Relaxed structures from a DFT study of S on Ti's site in free-standing monolayer TiS3

They can include metastable forms and reference structures, such as a clean host or a free molecule. Learned potentials proposed many of the starting structures, and made any amorphous part.

A slab (S145Ti47, charge -1, net moment 1 μB), relaxed in r2SCAN+rVV10:
192
Lattice="20.407 0 0 0 20.027 0 0 0 22" pbc="T T F"
S 13.612 1.486 7.648
S 0.004 11.484 7.634
S 17 11.482 7.646
S 3.411 13.502 7.648
S 17.012 13.519 7.642
S 13.589 16.498 7.641
S 16.972 16.494 7.636
S 20.386 16.495 7.566
S 10.204 18.524 7.644
S 13.61 18.533 7.64
S 17.017 18.533 7.62
S 6.751 1.467 7.69
S 10.185 1.478 7.651
S 17.036 1.49 7.689
S 3.385 3.481 7.692
S 6.776 3.501 7.693
S 10.181 3.513 7.662
S 13.586 3.521 7.656
S 16.984 3.527 7.667
S 20.384 3.53 7.65
S 0.003 6.486 7.677
S 3.399 6.467 7.685
S 6.798 6.475 7.668
S 10.2 6.479 7.663
S 13.604 6.485 7.658
S 17.007 6.49 7.658
S -0.001 8.521 7.653
S 3.408 8.503 7.653
S 6.8 8.511 7.67
S 10.196 8.514 7.664
S 13.596 8.521 7.659
S 16.997 8.527 7.657
S 3.418 11.467 7.66
S 6.81 11.485 7.658
S 10.204 11.483 7.66
S 13.601 11.488 7.651
S 0.011 13.52 7.663
S 6.806 13.521 7.666
S 10.204 13.519 7.655
S 13.605 13.524 7.65
S 3.429 16.472 7.667
S 6.798 16.499 7.666
S 10.195 16.488 7.654
S 0.038 18.528 7.686
S 3.416 18.509 7.671
S 6.798 18.535 7.69
S 3.339 1.448 7.773
S 0.003 1.497 7.765
Ti 1.709 12.486 9.149
Ti 15.307 12.507 9.149
Ti 18.707 12.498 9.145
Ti 1.695 17.415 9.145
Ti 11.907 17.514 9.146
Ti 15.307 17.523 9.142
Ti 18.689 17.524 9.123
Ti 5.068 2.488 9.218
Ti 8.486 2.485 9.168
Ti 11.899 2.493 9.151
Ti 15.307 2.5 9.16
Ti 18.698 2.517 9.204
Ti 1.701 7.512 9.168
Ti 5.099 7.495 9.174
Ti 8.5 7.493 9.169
Ti 11.902 7.499 9.162
Ti 15.303 7.506 9.16
Ti 18.7 7.514 9.162
Ti 5.108 12.497 9.165
Ti 8.507 12.502 9.164
Ti 11.907 12.506 9.157
Ti 5.106 17.504 9.193
Ti 8.509 17.508 9.161
Ti 1.637 2.586 9.26
S 15.302 10.009 10.049
S 18.705 10.011 10.048
S 1.725 14.958 10.031
S 11.905 15.006 10.045
S 15.303 15.008 10.034
S 18.7 14.988 10.021
S 8.517 20.012 10.047
S 11.892 20.018 10.033
S 15.271 20.021 10.039
S 1.707 5.038 10.076
S 5.094 4.999 10.08
S 8.495 4.996 10.063
S 11.898 5.002 10.052
S 15.298 5.011 10.055
S 18.688 5.041 10.06
S 1.705 10.002 10.052
S 5.106 10 10.059
S 8.503 9.999 10.058
S 11.903 10.004 10.054
S 5.111 14.995 10.064
S 8.506 15 10.056
S 1.769 20.008 10.073
S 5.088 19.995 10.127
S 18.637 20.013 10.063
S 20.402 17.344 10.835
S 6.803 2.491 10.948
S 10.203 2.498 10.921
S 13.597 2.504 10.917
S 16.99 2.515 10.942
S 3.402 7.513 10.939
S 6.802 7.497 10.938
S 10.203 7.5 10.93
S 13.601 7.506 10.926
S 16.998 7.519 10.929
S 20.402 7.529 10.929
S 0.002 12.497 10.913
S 3.404 12.495 10.927
S 6.808 12.497 10.93
S 10.208 12.503 10.926
S 13.608 12.507 10.918
S 17.006 12.507 10.913
S 6.82 17.493 10.935
S 10.213 17.506 10.918
S 13.608 17.508 10.907
S 17.011 17.505 10.904
S 3.394 2.511 10.99
S 20.388 2.624 10.973
S 3.393 17.464 10.958
Ti 10.222 -0.002 11.806
Ti 6.798 4.99 11.836
Ti 10.202 4.992 11.82
Ti 13.603 4.997 11.818
Ti 17.001 5.012 11.828
Ti 20.396 5.032 11.829
Ti -0.001 10.013 11.817
Ti 3.401 10.005 11.825
Ti 6.804 9.999 11.826
Ti 10.205 10.002 11.821
Ti 13.606 10.008 11.817
Ti 17.005 10.014 11.815
Ti 0.006 14.985 11.792
Ti 3.399 14.998 11.832
Ti 6.806 15.002 11.827
Ti 10.21 15.012 11.816
Ti 13.613 15.018 11.805
Ti 17.012 15.017 11.795
Ti 6.826 20.013 11.814
Ti 13.617 20.024 11.789
Ti 17.055 20.02 11.781
Ti 3.393 5.003 11.855
S 0.898 19.545 11.88
Ti 3.399 19.871 11.995
S 1.741 0.972 13.344
S 8.507 1.001 13.328
S 11.898 1.007 13.315
S 15.258 0.998 13.339
S 5.105 3.964 13.331
S 8.509 3.975 13.331
S 11.906 3.977 13.321
S 15.305 3.982 13.322
S 18.707 3.996 13.316
S 8.505 6.01 13.328
S 11.895 6.012 13.32
S 15.283 6.018 13.328
S 18.68 6.033 13.346
S 1.698 6.056 13.329
S 1.698 9.015 13.345
S 5.103 8.975 13.317
S 8.507 8.984 13.327
S 11.909 8.988 13.322
S 15.307 8.994 13.318
S 18.704 9.002 13.32
S 5.103 11.01 13.338
S 8.505 11.019 13.325
S 11.904 11.024 13.321
S 15.303 11.03 13.318
S 18.705 11.038 13.314
S 1.7 11.051 13.299
S 5.113 13.968 13.315
S 8.519 13.989 13.323
S 11.916 13.997 13.311
S 15.308 14.001 13.302
S 18.696 14.013 13.317
S 5.091 16.003 13.346
S 8.503 16.025 13.325
S 11.911 16.032 13.315
S 15.32 16.037 13.302
S 18.727 16.049 13.265
S 1.694 16.082 13.271
S 8.581 18.997 13.311
S 11.929 19.002 13.3
S 15.277 19.004 13.319
S 5.118 0.936 13.401
S 1.686 4.017 13.367
S 5.107 6.001 13.36
S 1.697 14.041 13.357
S 5.302 18.945 13.356
S 18.446 0.992 13.527
S 18.468 19.049 13.545
S 2.304 19.42 14.434

A slab (S145Ti47, charge -1, net moment 1 μB), relaxed in HSE06:
192
Lattice="20.373 0 0 0 20.0266 0 0 0 22" pbc="T T F"
S 10.17 1.484 7.643
S 13.594 1.488 7.646
S 3.404 8.502 7.641
S 16.968 8.517 7.649
S 20.37 8.514 7.643
S 0.002 11.489 7.626
S 13.577 11.49 7.644
S 16.969 11.484 7.639
S 3.405 13.5 7.644
S 10.186 13.513 7.648
S 13.581 13.517 7.645
S 16.979 13.511 7.637
S 10.178 16.49 7.647
S 13.573 16.5 7.639
S 16.952 16.498 7.643
S 20.357 16.5 7.579
S 10.181 18.516 7.637
S 13.587 18.526 7.64
S 16.989 18.527 7.638
S 6.739 1.473 7.688
S 17.013 1.488 7.7
S 3.382 3.484 7.682
S 6.769 3.499 7.685
S 10.169 3.509 7.654
S 13.572 3.513 7.653
S 16.963 3.514 7.674
S 20.349 3.519 7.654
S 0.003 6.488 7.672
S 3.395 6.476 7.676
S 6.788 6.483 7.658
S 10.185 6.484 7.654
S 13.582 6.487 7.652
S 16.978 6.491 7.654
S 6.793 8.509 7.659
S 10.182 8.51 7.655
S 13.575 8.513 7.652
S 3.412 11.474 7.651
S 6.798 11.491 7.65
S 10.186 11.487 7.653
S 0.008 13.515 7.66
S 6.794 13.518 7.661
S 3.42 16.479 7.682
S 6.78 16.504 7.667
S 0.033 18.523 7.722
S 3.392 18.506 7.701
S 6.774 18.529 7.694
S 0.013 1.497 7.789
S 3.335 1.461 7.787
Ti 8.475 2.488 9.146
Ti 11.881 2.494 9.129
Ti 15.285 2.496 9.149
Ti 1.699 7.516 9.144
Ti 5.094 7.501 9.149
Ti 8.488 7.495 9.146
Ti 11.883 7.498 9.141
Ti 15.278 7.503 9.141
Ti 18.668 7.512 9.143
Ti 1.705 12.483 9.129
Ti 5.099 12.496 9.145
Ti 8.493 12.501 9.143
Ti 11.886 12.504 9.136
Ti 15.28 12.503 9.13
Ti 18.672 12.494 9.126
Ti 8.493 17.505 9.142
Ti 11.886 17.51 9.126
Ti 15.282 17.518 9.132
Ti 18.659 17.511 9.131
Ti 5.063 2.505 9.202
Ti 18.67 2.514 9.204
Ti 1.683 17.399 9.16
Ti 5.095 17.501 9.19
Ti 1.643 2.609 9.255
S 8.484 4.999 10.041
S 11.88 5.003 10.032
S 15.275 5.011 10.04
S 18.657 5.046 10.047
S 1.702 10.002 10.029
S 5.099 10.002 10.037
S 8.49 10 10.037
S 11.883 10.003 10.033
S 15.275 10.006 10.029
S 18.672 10.007 10.027
S 1.721 14.946 10.022
S 8.491 14.997 10.037
S 11.884 15.002 10.025
S 15.276 15.002 10.019
S 18.663 14.97 10.009
S 8.505 20.012 10.024
S 11.871 20.017 10.01
S 15.245 20.018 10.032
S 5.092 5.012 10.058
S 1.705 5.055 10.057
S 5.1 14.991 10.053
S 1.784 20.019 10.109
S 5.081 19.991 10.125
S 18.605 20.01 10.082
S 20.365 17.32 10.833
S 6.796 2.497 10.918
S 10.187 2.5 10.887
S 13.572 2.504 10.889
S 16.962 2.516 10.926
S 3.399 7.52 10.903
S 6.793 7.502 10.903
S 10.187 7.501 10.897
S 13.578 7.506 10.895
S 16.969 7.519 10.899
S 20.369 7.532 10.896
S 0.001 12.487 10.881
S 3.398 12.489 10.896
S 6.797 12.496 10.899
S 10.191 12.501 10.894
S 13.583 12.504 10.888
S 16.975 12.499 10.884
S 6.813 17.489 10.91
S 10.195 17.503 10.886
S 13.579 17.503 10.879
S 16.977 17.495 10.89
S 3.4 2.55 10.962
S 20.363 2.647 10.956
S 3.388 17.448 10.953
Ti 10.205 -0.001 11.773
Ti 3.393 5.015 11.823
Ti 6.791 4.996 11.805
Ti 10.187 4.994 11.788
Ti 13.581 4.997 11.789
Ti 16.973 5.014 11.803
Ti 20.365 5.042 11.802
Ti -0.002 10.01 11.784
Ti 3.396 10.004 11.791
Ti 6.793 9.999 11.793
Ti 10.189 10.001 11.789
Ti 13.583 10.006 11.786
Ti 16.975 10.01 11.784
Ti 0.001 14.969 11.767
Ti 3.392 14.984 11.813
Ti 6.796 14.996 11.801
Ti 10.193 15.009 11.785
Ti 13.588 15.014 11.777
Ti 16.98 15.006 11.772
Ti 6.827 20.01 11.786
Ti 13.581 20.023 11.763
Ti 17.008 20.016 11.774
S 0.936 19.571 11.915
Ti 3.422 19.842 11.998
S 18.694 16.03 13.226
S 1.686 16.052 13.235
S 1.777 0.971 13.302
S 8.501 0.997 13.284
S 11.87 1.003 13.271
S 15.21 0.992 13.298
S 1.687 4.033 13.32
S 5.1 3.978 13.285
S 8.496 3.982 13.284
S 11.886 3.982 13.276
S 15.278 3.989 13.282
S 18.679 4.001 13.27
S 5.107 6.005 13.317
S 8.496 6.008 13.283
S 11.876 6.008 13.276
S 15.256 6.015 13.287
S 18.649 6.028 13.313
S 1.703 6.06 13.29
S 1.696 9.014 13.294
S 5.095 8.98 13.269
S 8.493 8.987 13.28
S 11.888 8.991 13.276
S 15.28 8.996 13.273
S 18.673 9.001 13.272
S 1.697 11.041 13.253
S 5.094 11.005 13.291
S 8.491 11.013 13.279
S 11.884 11.017 13.276
S 15.277 11.022 13.274
S 18.674 11.028 13.269
S 1.693 14.023 13.322
S 5.11 13.964 13.28
S 8.507 13.989 13.28
S 11.893 13.998 13.267
S 15.275 13.999 13.263
S 18.658 14.004 13.283
S 5.084 15.989 13.307
S 8.491 16.015 13.283
S 11.89 16.024 13.271
S 15.291 16.025 13.263
S 5.328 18.943 13.334
S 8.573 19.001 13.265
S 11.896 19.006 13.255
S 15.219 19.005 13.281
S 5.135 0.925 13.366
S 18.354 0.974 13.552
S 18.357 19.044 13.568
S 2.389 19.456 14.421

A slab (S145Ti47, charge -2), relaxed in r2SCAN+rVV10:
192
Lattice="20.407 0 0 0 20.027 0 0 0 22" pbc="T T F"
S -0.002 16.537 7.779
S 6.776 1.48 7.938
S 10.202 1.48 7.923
S 13.628 1.48 7.938
S 10.204 3.516 7.932
S 6.803 6.475 7.94
S 10.203 6.475 7.943
S 13.603 6.475 7.94
S 0 8.499 7.932
S 3.405 8.494 7.927
S 6.802 8.511 7.944
S 10.203 8.511 7.94
S 13.604 8.512 7.944
S 17.001 8.495 7.927
S -0.001 11.492 7.88
S 3.42 11.462 7.925
S 6.811 11.486 7.924
S 10.203 11.481 7.936
S 13.595 11.487 7.925
S 16.986 11.462 7.926
S 0 13.531 7.948
S 3.407 13.5 7.9
S 6.806 13.524 7.932
S 10.204 13.517 7.929
S 13.601 13.524 7.932
S 17 13.501 7.9
S 6.798 16.506 7.933
S 10.203 16.486 7.929
S 13.607 16.506 7.933
S 3.402 18.528 7.899
S 10.205 18.522 7.921
S 17.008 18.528 7.901
S 3.351 1.444 8.042
S 17.052 1.444 8.042
S 0 3.478 7.997
S 3.383 3.48 7.981
S 6.79 3.515 7.953
S 13.617 3.515 7.953
S 17.025 3.48 7.982
S -0.001 6.461 7.951
S 3.403 6.456 7.953
S 17.002 6.456 7.953
S 3.432 16.489 7.958
S 16.973 16.49 7.959
S 6.791 18.54 7.952
S 13.619 18.54 7.952
S 0.001 18.563 8.001
S -0.002 1.442 8.084
Ti 8.495 2.493 9.434
Ti 11.91 2.493 9.434
Ti 1.702 7.491 9.444
Ti 5.098 7.49 9.447
Ti 8.501 7.493 9.446
Ti 11.905 7.493 9.446
Ti 15.308 7.49 9.447
Ti 18.704 7.491 9.444
Ti 1.708 12.485 9.41
Ti 5.102 12.5 9.428
Ti 8.502 12.504 9.436
Ti 11.904 12.504 9.437
Ti 15.304 12.501 9.428
Ti 18.698 12.485 9.411
Ti 1.696 17.499 9.425
Ti 8.497 17.511 9.431
Ti 11.91 17.511 9.431
Ti 18.711 17.5 9.427
Ti 5.08 2.486 9.468
Ti 15.326 2.487 9.468
Ti 5.079 17.528 9.457
Ti 15.328 17.528 9.458
Ti 1.667 2.474 9.566
Ti 18.739 2.474 9.567
S 8.501 4.998 10.339
S 11.905 4.998 10.339
S 1.704 9.996 10.315
S 5.107 9.999 10.326
S 8.504 9.999 10.332
S 11.903 9.999 10.332
S 15.3 9.999 10.326
S 18.703 9.996 10.315
S 1.739 14.956 10.285
S 5.108 15.002 10.323
S 8.503 14.997 10.324
S 11.904 14.997 10.324
S 15.299 15.002 10.324
S 18.668 14.957 10.286
S 8.517 20.01 10.31
S 11.888 20.01 10.31
S 1.713 5.019 10.36
S 5.098 5.002 10.355
S 15.308 5.002 10.355
S 18.693 5.019 10.36
S 5.121 20.022 10.365
S 15.284 20.022 10.365
S 1.749 19.991 10.471
S 18.656 19.992 10.474
S 0.001 17.235 11.04
S 6.815 2.498 11.207
S 10.203 2.496 11.189
S 13.59 2.498 11.207
S 0 7.522 11.202
S 3.405 7.511 11.211
S 6.803 7.499 11.209
S 10.203 7.498 11.208
S 13.603 7.499 11.209
S 17.001 7.512 11.211
S 0 12.478 11.169
S 3.404 12.493 11.187
S 6.801 12.498 11.197
S 10.203 12.499 11.2
S 13.605 12.499 11.197
S 17.003 12.493 11.187
S 3.394 17.506 11.23
S 6.808 17.497 11.201
S 10.203 17.494 11.19
S 13.599 17.497 11.202
S 17.014 17.507 11.231
S 3.425 2.512 11.269
S 16.98 2.513 11.269
S 0 2.584 11.306
Ti 0 14.952 12.031
Ti 3.384 0.05 12.141
Ti 17.02 0.051 12.142
Ti 0 5.02 12.113
Ti 3.39 5.008 12.135
Ti 6.795 4.986 12.108
Ti 10.203 4.981 12.098
Ti 13.611 4.986 12.108
Ti 17.016 5.009 12.135
Ti 0 10.007 12.08
Ti 3.398 10.007 12.086
Ti 6.799 10.002 12.094
Ti 10.203 10 12.095
Ti 13.607 10.002 12.094
Ti 17.008 10.007 12.086
Ti 3.395 15.01 12.083
Ti 6.796 15.011 12.088
Ti 10.203 15.007 12.086
Ti 13.611 15.011 12.089
Ti 17.012 15.011 12.084
Ti 6.819 19.986 12.08
Ti 10.203 19.974 12.069
Ti 13.587 19.986 12.08
S -0.001 18.966 13.136
S 8.572 0.993 13.548
S 11.834 0.993 13.548
S 1.668 16.058 13.515
S 18.74 16.058 13.516
S 5.353 1.007 13.636
S 15.052 1.008 13.636
S 1.676 4.022 13.645
S 5.087 3.981 13.629
S 8.498 3.971 13.615
S 11.908 3.971 13.615
S 15.318 3.981 13.629
S 18.729 4.022 13.645
S 5.125 6.019 13.621
S 8.512 6.007 13.599
S 11.894 6.008 13.599
S 15.281 6.02 13.621
S 1.714 6.066 13.608
S 18.692 6.066 13.608
S 1.698 9.012 13.608
S 5.098 8.989 13.596
S 8.501 8.985 13.601
S 11.905 8.985 13.601
S 15.308 8.989 13.596
S 18.708 9.012 13.608
S 1.698 11.05 13.565
S 5.1 11.026 13.593
S 8.502 11.022 13.597
S 11.904 11.022 13.597
S 15.307 11.026 13.593
S 18.708 11.05 13.565
S 1.711 14.019 13.608
S 5.105 13.994 13.591
S 8.503 13.991 13.594
S 11.904 13.991 13.594
S 15.302 13.994 13.592
S 18.697 14.019 13.608
S 5.097 16.031 13.589
S 8.505 16.027 13.587
S 11.902 16.027 13.587
S 15.309 16.032 13.589
S 5.059 19.029 13.647
S 8.495 18.99 13.623
S 11.91 18.99 13.623
S 15.345 19.03 13.648
S 2.27 1.163 13.973
S 18.136 1.164 13.974
S 1.753 19.254 14.22
S 18.651 19.255 14.221

A slab (S145Ti47, charge -2), relaxed in r2SCAN+rVV10:
192
Lattice="20.407 0 0 0 20.027 0 0 0 22" pbc="T T F"
S 0.001 1.46 8.023
S 3.433 1.47 8.028
S 6.81 1.481 8.038
S 10.204 1.485 8.029
S 13.599 1.481 8.037
S 16.976 1.47 8.028
S 3.414 3.51 8.037
S 6.801 3.518 8.037
S 10.204 3.521 8.026
S 13.608 3.518 8.036
S 16.996 3.509 8.036
S 10.204 6.485 8.047
S 10.204 8.521 8.049
S 10.204 13.517 8.047
S 0.001 16.477 8.004
S 6.802 16.487 8.043
S 10.204 16.483 8.032
S 13.606 16.487 8.042
S 6.784 18.523 8.036
S 10.204 18.52 8.018
S 13.624 18.524 8.035
S 0.002 3.494 8.081
S 0.001 6.472 8.084
S 3.388 6.471 8.077
S 6.795 6.483 8.052
S 13.614 6.483 8.051
S 17.022 6.47 8.077
S 0.001 8.508 8.072
S 3.392 8.507 8.064
S 6.796 8.519 8.055
S 13.613 8.519 8.055
S 17.017 8.506 8.063
S 0.001 11.475 8.052
S 3.406 11.476 8.055
S 6.803 11.481 8.053
S 10.204 11.481 8.051
S 13.605 11.481 8.052
S 17.003 11.475 8.055
S 0.001 13.511 8.062
S 3.399 13.513 8.055
S 6.8 13.517 8.051
S 13.61 13.517 8.051
S 17.01 13.512 8.053
S 3.408 16.495 8.059
S 17 16.494 8.059
S 0.001 18.509 8.115
S 3.365 18.53 8.082
S 17.044 18.53 8.08
Ti 1.756 2.463 9.524
Ti 8.509 2.502 9.537
Ti 11.9 2.502 9.536
Ti 18.653 2.463 9.524
Ti 8.504 17.507 9.533
Ti 11.904 17.507 9.532
Ti 5.12 2.497 9.556
Ti 15.289 2.497 9.555
Ti 1.698 7.497 9.585
Ti 5.101 7.496 9.566
Ti 8.503 7.501 9.554
Ti 11.906 7.501 9.554
Ti 15.308 7.496 9.565
Ti 18.711 7.497 9.584
Ti 1.704 12.49 9.562
Ti 5.103 12.499 9.561
Ti 8.504 12.501 9.555
Ti 11.905 12.501 9.555
Ti 15.306 12.499 9.56
Ti 18.705 12.49 9.561
Ti 1.673 17.458 9.594
Ti 5.099 17.509 9.558
Ti 15.31 17.509 9.557
Ti 18.736 17.459 9.593
S 8.504 5.002 10.44
S 11.906 5.002 10.439
S 1.712 14.981 10.444
S 5.103 15.006 10.449
S 8.504 15.005 10.44
S 11.905 15.005 10.44
S 15.306 15.006 10.448
S 18.697 14.981 10.444
S 5.118 20.019 10.443
S 8.516 20.017 10.41
S 11.893 20.017 10.409
S 15.291 20.019 10.442
S 1.742 0.023 10.465
S 18.668 0.023 10.465
S 1.68 4.961 10.496
S 5.099 4.998 10.453
S 15.31 4.998 10.453
S 18.729 4.961 10.495
S 1.701 9.994 10.464
S 5.1 9.999 10.457
S 8.503 10.001 10.451
S 11.906 10.001 10.45
S 15.309 9.999 10.456
S 18.709 9.994 10.463
S 0.001 2.508 11.275
S 3.42 2.496 11.329
S 6.814 2.499 11.313
S 10.205 2.501 11.303
S 13.595 2.499 11.313
S 16.99 2.496 11.328
S 3.402 7.492 11.338
S 6.804 7.498 11.326
S 10.205 7.501 11.32
S 13.605 7.498 11.325
S 17.007 7.492 11.337
S 0.001 12.498 11.327
S 3.403 12.501 11.328
S 6.805 12.504 11.323
S 10.205 12.505 11.32
S 13.604 12.504 11.322
S 17.006 12.501 11.327
S 0 17.418 11.307
S 3.41 17.509 11.333
S 6.815 17.51 11.305
S 10.204 17.51 11.296
S 13.594 17.509 11.304
S 16.999 17.509 11.332
S 0.001 7.506 11.357
S 0.002 0.475 12.008
Ti 6.835 0.012 12.181
Ti 10.205 0.012 12.177
Ti 13.575 0.012 12.18
Ti 3.412 4.993 12.232
Ti 6.81 4.996 12.212
Ti 10.205 4.998 12.205
Ti 13.599 4.995 12.211
Ti 16.998 4.993 12.231
Ti 0.001 10.015 12.233
Ti 3.404 10.006 12.226
Ti 6.805 10.001 12.219
Ti 10.205 10.001 12.215
Ti 13.604 10.001 12.218
Ti 17.005 10.005 12.225
Ti 0.001 15.011 12.204
Ti 3.399 15.015 12.22
Ti 6.803 15.012 12.209
Ti 10.205 15.013 12.203
Ti 13.606 15.012 12.208
Ti 17.01 15.015 12.22
Ti 0.001 5.081 12.293
Ti 3.462 19.996 12.271
Ti 16.948 19.996 12.269
S 1.684 0.986 13.625
S 18.726 0.987 13.624
S 8.51 1.013 13.709
S 11.9 1.013 13.709
S 5.111 3.963 13.713
S 8.508 3.978 13.716
S 11.902 3.977 13.716
S 15.298 3.963 13.713
S 5.119 5.999 13.74
S 8.51 6.014 13.715
S 11.9 6.013 13.715
S 15.29 5.999 13.739
S 1.703 9.008 13.747
S 5.104 8.978 13.719
S 8.505 8.985 13.724
S 11.904 8.984 13.723
S 15.304 8.978 13.719
S 18.706 9.008 13.747
S 1.705 11.044 13.722
S 5.107 11.014 13.737
S 8.506 11.021 13.722
S 11.903 11.021 13.722
S 15.302 11.014 13.736
S 18.704 11.044 13.721
S 1.71 14.028 13.742
S 5.113 13.985 13.705
S 8.508 13.996 13.71
S 11.901 13.995 13.709
S 15.296 13.985 13.705
S 18.698 14.027 13.741
S 5.094 16.022 13.734
S 8.503 16.032 13.714
S 11.907 16.032 13.715
S 15.314 16.022 13.733
S 1.687 16.069 13.684
S 18.721 16.069 13.684
S 5.273 18.981 13.694
S 8.548 19.006 13.669
S 11.862 19.005 13.668
S 15.137 18.981 13.694
S 5.115 0.98 13.775
S 15.294 0.98 13.774
S 1.699 4.007 13.777
S 18.711 4.007 13.778
S 1.736 6.045 13.758
S 18.673 6.045 13.757
S 2.052 19.069 13.996
S 18.361 19.069 13.992

A slab (S145Ti47, charge -2), relaxed in r2SCAN+rVV10:
192
Lattice="20.407 0 0 0 20.027 0 0 0 22" pbc="T T F"
S 6.784 1.485 8.038
S 10.203 1.49 8.02
S 13.623 1.485 8.038
S 0 3.528 8.002
S 6.802 3.522 8.044
S 10.203 3.527 8.035
S 13.605 3.522 8.044
S 10.203 6.492 8.049
S 3.412 16.5 8.039
S 6.799 16.49 8.039
S 10.204 16.487 8.028
S 13.608 16.49 8.039
S 16.997 16.501 8.039
S 0 18.546 8.022
S 3.433 18.54 8.033
S 6.81 18.527 8.04
S 10.204 18.524 8.032
S 13.598 18.527 8.04
S 16.974 18.54 8.033
S 0 1.496 8.119
S 3.363 1.481 8.081
S 17.043 1.481 8.079
S 3.409 3.516 8.063
S 16.999 3.516 8.063
S 0 6.495 8.07
S 3.397 6.498 8.055
S 6.798 6.491 8.055
S 13.608 6.491 8.054
S 17.01 6.498 8.055
S 0 8.531 8.051
S 3.406 8.535 8.061
S 6.802 8.527 8.056
S 10.203 8.528 8.056
S 13.604 8.527 8.056
S 17.001 8.535 8.06
S 0 11.499 8.081
S 3.39 11.504 8.067
S 6.795 11.489 8.059
S 10.204 11.488 8.051
S 13.613 11.489 8.059
S 17.018 11.504 8.066
S 0 13.534 8.083
S 3.388 13.54 8.083
S 6.795 13.526 8.056
S 10.204 13.524 8.052
S 13.613 13.525 8.055
S 17.02 13.54 8.082
S 0.001 16.513 8.09
Ti 8.504 2.502 9.535
Ti 11.903 2.502 9.535
Ti 1.756 17.547 9.528
Ti 8.508 17.506 9.539
Ti 11.899 17.506 9.539
Ti 18.653 17.548 9.528
Ti 1.672 2.55 9.595
Ti 5.098 2.5 9.56
Ti 15.309 2.5 9.559
Ti 18.735 2.549 9.595
Ti 1.703 7.519 9.565
Ti 5.101 7.509 9.565
Ti 8.503 7.507 9.559
Ti 11.904 7.507 9.559
Ti 15.305 7.509 9.564
Ti 18.704 7.519 9.565
Ti 1.697 12.512 9.589
Ti 5.1 12.512 9.57
Ti 8.502 12.507 9.558
Ti 11.905 12.507 9.558
Ti 15.307 12.512 9.569
Ti 18.711 12.513 9.589
Ti 5.12 17.511 9.558
Ti 15.288 17.511 9.558
S 1.711 5.027 10.447
S 8.503 5.003 10.443
S 11.904 5.003 10.443
S 18.696 5.026 10.446
S 8.503 15.006 10.443
S 11.905 15.006 10.443
S 5.118 20.017 10.445
S 8.515 20.019 10.412
S 11.892 20.019 10.412
S 15.289 20.016 10.444
S 5.102 5.002 10.452
S 15.305 5.002 10.451
S 1.7 10.015 10.467
S 5.099 10.01 10.461
S 8.502 10.007 10.455
S 11.905 10.007 10.454
S 15.308 10.01 10.46
S 18.708 10.015 10.467
S 1.679 15.048 10.5
S 5.099 15.011 10.457
S 15.309 15.011 10.457
S 18.729 15.048 10.5
S 1.742 19.986 10.466
S 18.667 19.986 10.465
S 3.409 2.499 11.335
S 6.815 2.499 11.307
S 10.204 2.498 11.298
S 13.593 2.499 11.306
S 16.998 2.499 11.334
S 0 2.59 11.308
S 0 7.511 11.33
S 3.402 7.507 11.331
S 6.804 7.505 11.326
S 10.203 7.503 11.323
S 13.603 7.505 11.326
S 17.005 7.507 11.331
S 3.401 12.517 11.342
S 6.803 12.51 11.33
S 10.204 12.507 11.323
S 13.604 12.51 11.329
S 17.006 12.516 11.342
S 0.001 17.506 11.279
S 3.42 17.513 11.332
S 6.814 17.51 11.316
S 10.204 17.507 11.306
S 13.594 17.51 11.316
S 16.988 17.513 11.331
S 0 12.503 11.362
S 0.002 19.539 12.008
Ti 0 4.996 12.206
Ti 3.398 4.993 12.223
Ti 6.802 4.996 12.212
Ti 10.203 4.995 12.206
Ti 13.605 4.996 12.211
Ti 17.009 4.993 12.222
Ti 0 9.994 12.237
Ti 3.403 10.003 12.23
Ti 6.804 10.008 12.223
Ti 10.204 10.007 12.219
Ti 13.604 10.007 12.222
Ti 17.004 10.003 12.229
Ti 3.411 15.016 12.236
Ti 6.81 15.013 12.216
Ti 10.204 15.011 12.209
Ti 13.598 15.013 12.215
Ti 16.997 15.016 12.236
Ti 6.834 19.997 12.183
Ti 10.204 19.996 12.179
Ti 13.574 19.997 12.182
Ti 3.462 0.014 12.272
Ti 16.946 0.014 12.271
Ti 0 14.927 12.297
S 1.681 19.026 13.624
S 18.728 19.026 13.623
S 5.274 1.027 13.697
S 8.548 1.003 13.671
S 11.86 1.003 13.67
S 15.135 1.027 13.696
S 1.686 3.939 13.688
S 18.72 3.939 13.688
S 5.093 3.986 13.737
S 8.501 3.976 13.718
S 11.906 3.976 13.718
S 15.313 3.986 13.736
S 1.709 5.98 13.744
S 5.111 6.023 13.708
S 8.507 6.013 13.712
S 11.9 6.013 13.712
S 15.296 6.022 13.707
S 18.698 5.981 13.743
S 1.704 8.965 13.726
S 5.106 8.994 13.741
S 8.505 8.988 13.726
S 11.902 8.988 13.726
S 15.301 8.994 13.74
S 18.703 8.965 13.727
S 5.104 11.031 13.723
S 8.504 11.024 13.727
S 11.903 11.024 13.727
S 15.304 11.03 13.723
S 5.119 14.01 13.743
S 8.509 13.995 13.719
S 11.898 13.995 13.719
S 15.289 14.01 13.743
S 5.111 16.046 13.718
S 8.507 16.031 13.719
S 11.9 16.031 13.719
S 15.297 16.046 13.717
S 8.508 18.996 13.712
S 11.9 18.996 13.711
S 1.702 11.001 13.751
S 18.705 11.001 13.751
S 1.736 13.964 13.762
S 18.672 13.964 13.762
S 1.699 16.002 13.781
S 18.709 16.002 13.781
S 5.113 19.029 13.776
S 15.295 19.029 13.776
S 2.052 0.941 13.998
S 18.357 0.941 13.996
